Relaxed structures from a DFT study of Co(acac) adsorbed on Co/Si-terminated CoSi(100)

They can include metastable forms and reference structures, such as a clean host or a free molecule. Learned potentials proposed many of the starting structures, and made any amorphous part.

A slab (C5Co49H7O2Si48), relaxed in rev-vdW-DF2 with the first 48 atoms held:
111
Lattice="12.4992 0 0 -3.1248 9.3744 0 0 0 27.5" pbc="T T F"
Co 0 2.219 6
Co 6.25 2.219 6
Co 3.125 5.344 6
Co 9.374 5.344 6
Co 0 8.469 6
Co 6.25 8.469 6
Si 0.983 0 6.055
Si 7.232 0 6.055
Si 4.107 3.125 6.055
Si 10.357 3.125 6.055
Si 0.983 6.25 6.055
Si 7.232 6.25 6.055
Si 4.687 0.58 6.874
Si 10.937 0.58 6.874
Co 2.468 1.562 6.929
Co 8.718 1.562 6.929
Si 1.562 3.704 6.874
Si 7.812 3.704 6.874
Co -0.657 4.687 6.929
Co 5.593 4.687 6.929
Si -1.562 6.829 6.874
Si 4.687 6.829 6.874
Co 2.468 7.812 6.929
Co 8.718 7.812 6.929
Co 4.687 2.468 8.21
Co 10.937 2.468 8.21
Co 1.562 5.593 8.21
Co 7.812 5.593 8.21
Co -1.562 8.718 8.21
Co 4.687 8.718 8.21
Si 0.58 1.562 8.264
Si 6.829 1.562 8.264
Si 3.704 4.687 8.264
Si 9.954 4.687 8.264
Si 0.58 7.812 8.264
Si 6.829 7.812 8.264
Co 5.344 0 9.138
Co 11.594 0 9.138
Si 3.125 0.983 9.084
Si 9.374 0.983 9.084
Co 2.219 3.125 9.138
Co 8.469 3.125 9.138
Si 0 4.107 9.084
Si 6.25 4.107 9.084
Co -0.906 6.25 9.138
Co 5.344 6.25 9.138
Si 3.125 7.232 9.084
Si 9.374 7.232 9.084
Co 0.01 2.216 10.425
Co 6.276 2.21 10.409
Co 3.141 5.337 10.431
Co 9.386 5.342 10.426
Co 0.011 8.478 10.43
Co 6.256 8.461 10.43
Si 0.982 0.01 10.503
Si 4.121 3.106 10.461
Si 10.358 3.121 10.495
Si 0.984 6.261 10.493
Si 7.236 6.251 10.488
Si 4.11 9.366 10.493
Si 4.696 0.569 11.293
Si 10.942 0.568 11.302
Co 8.74 1.532 11.308
Co 2.468 1.578 11.341
Si 1.553 3.692 11.317
Si 7.828 3.689 11.3
Co -0.652 4.672 11.298
Co 5.632 4.654 11.29
Si -1.563 6.832 11.302
Si 4.689 6.814 11.337
Co 2.485 7.79 11.328
Co 8.728 7.789 11.312
Co 4.756 2.475 12.572
Co 10.992 2.485 12.622
Co 1.576 5.577 12.603
Co 7.85 5.611 12.608
Co 4.718 8.739 12.62
Co -1.522 8.752 12.624
Si 3.755 4.6 12.653
Si 6.871 1.547 12.848
Si 9.977 4.684 12.84
Si 6.834 7.777 12.842
Si 0.625 1.552 12.883
Si 0.609 7.803 12.854
Co 8.478 3.07 13.4
Si 0.023 4.102 13.447
Co -0.93 6.22 13.412
Co 8.452 9.321 13.403
Co 2.194 9.371 13.41
Si 9.465 0.936 13.471
Si 3.212 0.959 13.463
Si 6.364 4.045 13.469
Co 5.338 6.164 13.454
Si 9.462 7.2 13.471
Co 2.201 3.084 13.556
Si 3.157 7.295 13.563
Co 3.241 5.359 14.638
O 2.457 3.78 15.426
O 4.404 5.693 16.061
H 2.59 1.121 16.252
C 2.835 3.221 16.547
H 1.096 1.976 16.662
C 2.172 1.924 16.887
C 4.554 4.946 17.096
C 3.808 3.781 17.371
H 6.618 5.278 17.514
H 2.326 1.652 17.938
C 5.649 5.38 18.03
H 4.034 3.252 18.296
H 5.527 6.445 18.275
H 5.671 4.788 18.952

A slab (C5Co49H7O2Si48, net moment 0.2 μB), relaxed in rev-vdW-DF2 with the first 48 atoms held:
111
Lattice="12.4992 0 0 -3.1248 9.3744 0 0 0 27.5" pbc="T T F"
Co 0 2.219 6
Co 6.25 2.219 6
Co 3.125 5.344 6
Co 9.374 5.344 6
Co 0 8.469 6
Co 6.25 8.469 6
Si 0.983 0 6.055
Si 7.232 0 6.055
Si 4.107 3.125 6.055
Si 10.357 3.125 6.055
Si 0.983 6.25 6.055
Si 7.232 6.25 6.055
Si 4.687 0.58 6.874
Si 10.937 0.58 6.874
Co 2.468 1.562 6.929
Co 8.718 1.562 6.929
Si 1.562 3.704 6.874
Si 7.812 3.704 6.874
Co -0.657 4.687 6.929
Co 5.593 4.687 6.929
Si -1.562 6.829 6.874
Si 4.687 6.829 6.874
Co 2.468 7.812 6.929
Co 8.718 7.812 6.929
Co 4.687 2.468 8.21
Co 10.937 2.468 8.21
Co 1.562 5.593 8.21
Co 7.812 5.593 8.21
Co -1.562 8.718 8.21
Co 4.687 8.718 8.21
Si 0.58 1.562 8.264
Si 6.829 1.562 8.264
Si 3.704 4.687 8.264
Si 9.954 4.687 8.264
Si 0.58 7.812 8.264
Si 6.829 7.812 8.264
Co 5.344 0 9.138
Co 11.594 0 9.138
Si 3.125 0.983 9.084
Si 9.374 0.983 9.084
Co 2.219 3.125 9.138
Co 8.469 3.125 9.138
Si 0 4.107 9.084
Si 6.25 4.107 9.084
Co -0.906 6.25 9.138
Co 5.344 6.25 9.138
Si 3.125 7.232 9.084
Si 9.374 7.232 9.084
Co 0.006 2.212 10.43
Co 6.26 2.229 10.431
Co 3.135 5.34 10.425
Co 9.401 5.335 10.409
Co 0.011 8.467 10.427
Co 6.266 8.462 10.431
Si 0.986 0.002 10.488
Si 7.234 0.011 10.493
Si 4.107 3.135 10.504
Si 10.359 3.117 10.493
Si 0.983 6.246 10.495
Si 7.246 6.232 10.461
Si 4.687 0.583 11.302
Si 10.938 0.565 11.336
Co 2.479 1.539 11.312
Co 8.734 1.54 11.329
Si 1.568 3.694 11.302
Si 7.821 3.694 11.293
Co -0.635 4.657 11.308
Co 5.593 4.703 11.341
Si -1.548 6.815 11.301
Si 4.679 6.817 11.316
Co 2.473 7.797 11.297
Co 8.756 7.779 11.29
Co 4.728 2.502 12.624
Co 10.968 2.491 12.619
Co 1.617 5.61 12.622
Co 7.88 5.6 12.573
Co -1.526 8.737 12.608
Co 4.702 8.7 12.602
Si 6.883 7.726 12.658
Si 0.584 1.529 12.84
Si 9.995 4.674 12.848
Si 0.602 7.81 12.839
Si 6.86 1.553 12.855
Si 3.75 4.677 12.883
Co 2.202 3.072 13.403
Co 8.444 3.122 13.41
Co -0.898 6.196 13.401
Si 3.146 7.227 13.445
Co 2.195 9.345 13.412
Si 3.212 0.951 13.47
Si 0.09 4.061 13.471
Si 6.338 4.083 13.464
Si 9.485 7.174 13.474
Co 8.461 9.292 13.453
Si 9.411 1.047 13.565
Co 5.326 6.207 13.556
Co 6.357 8.488 14.645
O 5.563 6.905 15.416
O 7.425 8.862 16.134
H 5.691 4.266 16.276
H 4.157 5.088 16.592
C 5.87 6.372 16.569
C 5.219 5.062 16.879
C 7.494 8.155 17.204
C 6.76 6.977 17.453
H 9.493 8.607 17.803
H 5.317 4.801 17.94
C 8.477 8.66 18.226
H 11.398 0.345 18.44
H 6.923 6.479 18.408
H 8.445 8.082 19.156

A slab (C5Co49H7O2Si48, net moment 0.1 μB), relaxed in rev-vdW-DF2 with the first 48 atoms held:
111
Lattice="12.4992 0 0 -3.1248 9.3744 0 0 0 27.5" pbc="T T F"
Co 0 2.219 6
Co 6.25 2.219 6
Co 3.125 5.344 6
Co 9.374 5.344 6
Co 0 8.469 6
Co 6.25 8.469 6
Si 0.983 0 6.055
Si 7.232 0 6.055
Si 4.107 3.125 6.055
Si 10.357 3.125 6.055
Si 0.983 6.25 6.055
Si 7.232 6.25 6.055
Si 4.687 0.58 6.874
Si 10.937 0.58 6.874
Co 2.468 1.562 6.929
Co 8.718 1.562 6.929
Si 1.562 3.704 6.874
Si 7.812 3.704 6.874
Co -0.657 4.687 6.929
Co 5.593 4.687 6.929
Si -1.562 6.829 6.874
Si 4.687 6.829 6.874
Co 2.468 7.812 6.929
Co 8.718 7.812 6.929
Co 4.687 2.468 8.21
Co 10.937 2.468 8.21
Co 1.562 5.593 8.21
Co 7.812 5.593 8.21
Co -1.562 8.718 8.21
Co 4.687 8.718 8.21
Si 0.58 1.562 8.264
Si 6.829 1.562 8.264
Si 3.704 4.687 8.264
Si 9.954 4.687 8.264
Si 0.58 7.812 8.264
Si 6.829 7.812 8.264
Co 5.344 0 9.138
Co 11.594 0 9.138
Si 3.125 0.983 9.084
Si 9.374 0.983 9.084
Co 2.219 3.125 9.138
Co 8.469 3.125 9.138
Si 0 4.107 9.084
Si 6.25 4.107 9.084
Co -0.906 6.25 9.138
Co 5.344 6.25 9.138
Si 3.125 7.232 9.084
Si 9.374 7.232 9.084
Co 0.01 2.215 10.425
Co 6.276 2.21 10.409
Co 3.141 5.337 10.431
Co 9.386 5.342 10.426
Co 0.011 8.478 10.43
Co 6.256 8.461 10.43
Si 0.982 0.01 10.503
Si 4.121 3.106 10.461
Si 10.358 3.121 10.495
Si 0.984 6.261 10.493
Si 7.235 6.251 10.488
Si 4.11 9.366 10.493
Si 4.696 0.569 11.293
Si 10.942 0.568 11.302
Co 8.739 1.532 11.308
Co 2.468 1.578 11.341
Si 1.554 3.692 11.316
Si 7.827 3.689 11.301
Co -0.652 4.672 11.297
Co 5.631 4.654 11.29
Si -1.563 6.832 11.302
Si 4.689 6.814 11.336
Co 2.485 7.789 11.329
Co 8.728 7.788 11.312
Co 4.756 2.475 12.572
Co 10.992 2.485 12.622
Co 1.577 5.576 12.603
Co 7.849 5.611 12.608
Co 4.718 8.739 12.62
Co -1.522 8.751 12.624
Si 3.756 4.601 12.656
Si 6.871 1.548 12.848
Si 9.977 4.684 12.839
Si 6.834 7.778 12.841
Si 0.625 1.552 12.882
Si 0.61 7.802 12.854
Co 8.477 3.07 13.401
Si 0.022 4.102 13.445
Co -0.93 6.22 13.412
Co 8.452 9.321 13.403
Co 2.194 9.37 13.41
Si 9.465 0.936 13.471
Si 3.213 0.958 13.463
Si 6.362 4.046 13.471
Co 5.337 6.165 13.453
Si 9.462 7.2 13.47
Co 2.201 3.083 13.554
Si 3.16 7.294 13.565
Co 3.238 5.359 14.642
O 2.444 3.779 15.42
O 4.361 5.7 16.096
H 2.563 1.125 16.254
H 1.054 1.972 16.625
C 2.788 3.226 16.554
C 2.124 1.925 16.877
C 4.474 4.968 17.145
C 3.728 3.799 17.407
H 6.514 5.336 17.648
H 2.252 1.655 17.932
C 5.523 5.425 18.121
H 3.925 3.281 18.344
H 5.373 6.489 18.354
H 5.515 4.84 19.047

A slab (C5Co49H7O2Si48, net moment 1 μB), relaxed in rev-vdW-DF2 with the first 48 atoms held:
111
Lattice="12.4992 0 0 -3.1248 9.3744 0 0 0 27.5" pbc="T T F"
Co 0 2.219 6
Co 6.25 2.219 6
Co 3.125 5.344 6
Co 9.374 5.344 6
Co 0 8.469 6
Co 6.25 8.469 6
Si 0.983 0 6.055
Si 7.232 0 6.055
Si 4.107 3.125 6.055
Si 10.357 3.125 6.055
Si 0.983 6.25 6.055
Si 7.232 6.25 6.055
Si 4.687 0.58 6.874
Si 10.937 0.58 6.874
Co 2.468 1.562 6.929
Co 8.718 1.562 6.929
Si 1.562 3.704 6.874
Si 7.812 3.704 6.874
Co -0.657 4.687 6.929
Co 5.593 4.687 6.929
Si -1.562 6.829 6.874
Si 4.687 6.829 6.874
Co 2.468 7.812 6.929
Co 8.718 7.812 6.929
Co 4.687 2.468 8.21
Co 10.937 2.468 8.21
Co 1.562 5.593 8.21
Co 7.812 5.593 8.21
Co -1.562 8.718 8.21
Co 4.687 8.718 8.21
Si 0.58 1.562 8.264
Si 6.829 1.562 8.264
Si 3.704 4.687 8.264
Si 9.954 4.687 8.264
Si 0.58 7.812 8.264
Si 6.829 7.812 8.264
Co 5.344 0 9.138
Co 11.594 0 9.138
Si 3.125 0.983 9.084
Si 9.374 0.983 9.084
Co 2.219 3.125 9.138
Co 8.469 3.125 9.138
Si 0 4.107 9.084
Si 6.25 4.107 9.084
Co -0.906 6.25 9.138
Co 5.344 6.25 9.138
Si 3.125 7.232 9.084
Si 9.374 7.232 9.084
Co 0.012 2.218 10.425
Co 6.273 2.213 10.412
Co 3.143 5.336 10.441
Co 9.386 5.342 10.428
Co 0.011 8.473 10.431
Co 6.256 8.462 10.427
Si 0.981 0.006 10.499
Si 4.117 3.117 10.466
Si 10.358 3.124 10.491
Si 0.99 6.257 10.496
Si 7.232 6.251 10.492
Si 4.11 9.37 10.489
Si 4.696 0.574 11.279
Si 10.94 0.565 11.303
Co 8.738 1.535 11.309
Co 2.463 1.576 11.331
Si 1.571 3.693 11.317
Si 7.825 3.693 11.301
Co -0.642 4.674 11.297
Co 5.624 4.656 11.294
Si -1.561 6.831 11.305
Si 4.686 6.811 11.333
Co 2.483 7.791 11.325
Co 8.73 7.787 11.311
Co 4.743 2.482 12.573
Co 10.983 2.486 12.61
Co 1.585 5.57 12.624
Co 7.849 5.611 12.611
Co 4.728 8.745 12.608
Co -1.526 8.75 12.624
Si 3.741 4.585 12.731
Si 6.869 1.559 12.845
Si 9.978 4.682 12.844
Si 0.609 1.544 12.864
Si 0.614 7.796 12.859
Si 6.839 7.778 12.851
Co 5.318 0.008 13.385
Si 3.221 0.933 13.429
Co 8.475 3.073 13.404
Si 0.031 4.073 13.424
Co -0.923 6.208 13.411
Co 5.325 6.165 13.446
Co 8.45 9.319 13.408
Si 9.468 0.94 13.476
Si 6.36 4.054 13.469
Si 9.461 7.198 13.472
Si 3.187 7.332 13.548
Co 2.199 3.032 13.621
Co 3.186 5.471 14.68
C 2.319 2.934 15.761
O 4.267 4.324 15.857
O 1.695 5.238 15.905
C 3.729 3.188 16.018
H 1.974 1.948 16.089
C 1.404 4.016 16.078
H 5.594 2.138 16.156
H -0.325 2.747 16.341
H 4.153 1.099 16.427
C 4.585 2.094 16.591
H -0.625 4.503 16.599
C 0.092 3.684 16.737
H 4.678 2.262 17.677
H 0.264 3.544 17.818

A slab (C5Co49H7O2Si48, net moment 1.6 μB), relaxed in rev-vdW-DF2 with the first 48 atoms held:
111
Lattice="12.4992 0 0 -3.1248 9.3744 0 0 0 27.5" pbc="T T F"
Co 0 2.219 6
Co 6.25 2.219 6
Co 3.125 5.344 6
Co 9.374 5.344 6
Co 0 8.469 6
Co 6.25 8.469 6
Si 0.983 0 6.055
Si 7.232 0 6.055
Si 4.107 3.125 6.055
Si 10.357 3.125 6.055
Si 0.983 6.25 6.055
Si 7.232 6.25 6.055
Si 4.687 0.58 6.874
Si 10.937 0.58 6.874
Co 2.468 1.562 6.929
Co 8.718 1.562 6.929
Si 1.562 3.704 6.874
Si 7.812 3.704 6.874
Co -0.657 4.687 6.929
Co 5.593 4.687 6.929
Si -1.562 6.829 6.874
Si 4.687 6.829 6.874
Co 2.468 7.812 6.929
Co 8.718 7.812 6.929
Co 4.687 2.468 8.21
Co 10.937 2.468 8.21
Co 1.562 5.593 8.21
Co 7.812 5.593 8.21
Co -1.562 8.718 8.21
Co 4.687 8.718 8.21
Si 0.58 1.562 8.264
Si 6.829 1.562 8.264
Si 3.704 4.687 8.264
Si 9.954 4.687 8.264
Si 0.58 7.812 8.264
Si 6.829 7.812 8.264
Co 5.344 0 9.138
Co 11.594 0 9.138
Si 3.125 0.983 9.084
Si 9.374 0.983 9.084
Co 2.219 3.125 9.138
Co 8.469 3.125 9.138
Si 0 4.107 9.084
Si 6.25 4.107 9.084
Co -0.906 6.25 9.138
Co 5.344 6.25 9.138
Si 3.125 7.232 9.084
Si 9.374 7.232 9.084
Co 0.006 2.213 10.426
Co 6.257 2.21 10.425
Co 9.398 5.342 10.413
Co 3.142 5.361 10.425
Co 0.018 8.472 10.428
Co 6.27 8.459 10.43
Si 0.985 0.003 10.488
Si 7.227 0 10.502
Si 4.105 3.125 10.483
Si 10.358 3.124 10.49
Si 7.245 6.234 10.472
Si 0.99 6.265 10.501
Si 4.699 0.578 11.335
Si 10.938 0.565 11.326
Co 8.732 1.529 11.323
Co 2.469 1.551 11.3
Si 1.559 3.698 11.301
Si 7.818 3.685 11.284
Co -0.644 4.668 11.303
Co 5.606 4.659 11.296
Si -1.551 6.822 11.302
Si 4.705 6.803 11.29
Co 8.754 7.786 11.301
Co 2.471 7.814 11.408
Co 4.714 2.51 12.601
Co 10.989 2.501 12.607
Co 1.619 5.602 12.591
Co 7.879 5.585 12.58
Co -1.526 8.748 12.61
Co 4.67 8.652 12.592
Si 6.907 7.731 12.714
Si 6.831 1.53 12.836
Si 0.604 7.824 12.82
Si 0.589 1.536 12.852
Si 3.742 4.691 12.859
Si 10.002 4.678 12.87
Si 3.171 0.987 13.448
Co 2.193 3.088 13.419
Co 8.439 3.104 13.392
Si 6.338 4.063 13.445
Co -0.9 6.216 13.405
Co 5.401 6.202 13.396
Si 9.462 1.075 13.51
Si 0.09 4.09 13.469
Si 9.483 7.19 13.492
Co 8.434 9.297 13.472
Si 3.267 7.103 13.618
Co 2.149 9.364 13.602
Co 6.102 8.58 14.614
O 2.762 7.115 15.248
C 1.95 8.242 15.383
H 0.099 7.109 15.474
C 5.665 0.144 15.688
H 7.836 2.338 15.715
O 4.867 8.959 15.936
C 7.023 0.416 16.049
H 4.964 0.902 16.046
C 0.636 7.897 16.036
H -0.025 8.77 16.132
C 7.368 1.777 16.562
H 6.496 2.35 16.899
H 0.85 7.49 17.04
H 8.126 1.709 17.354
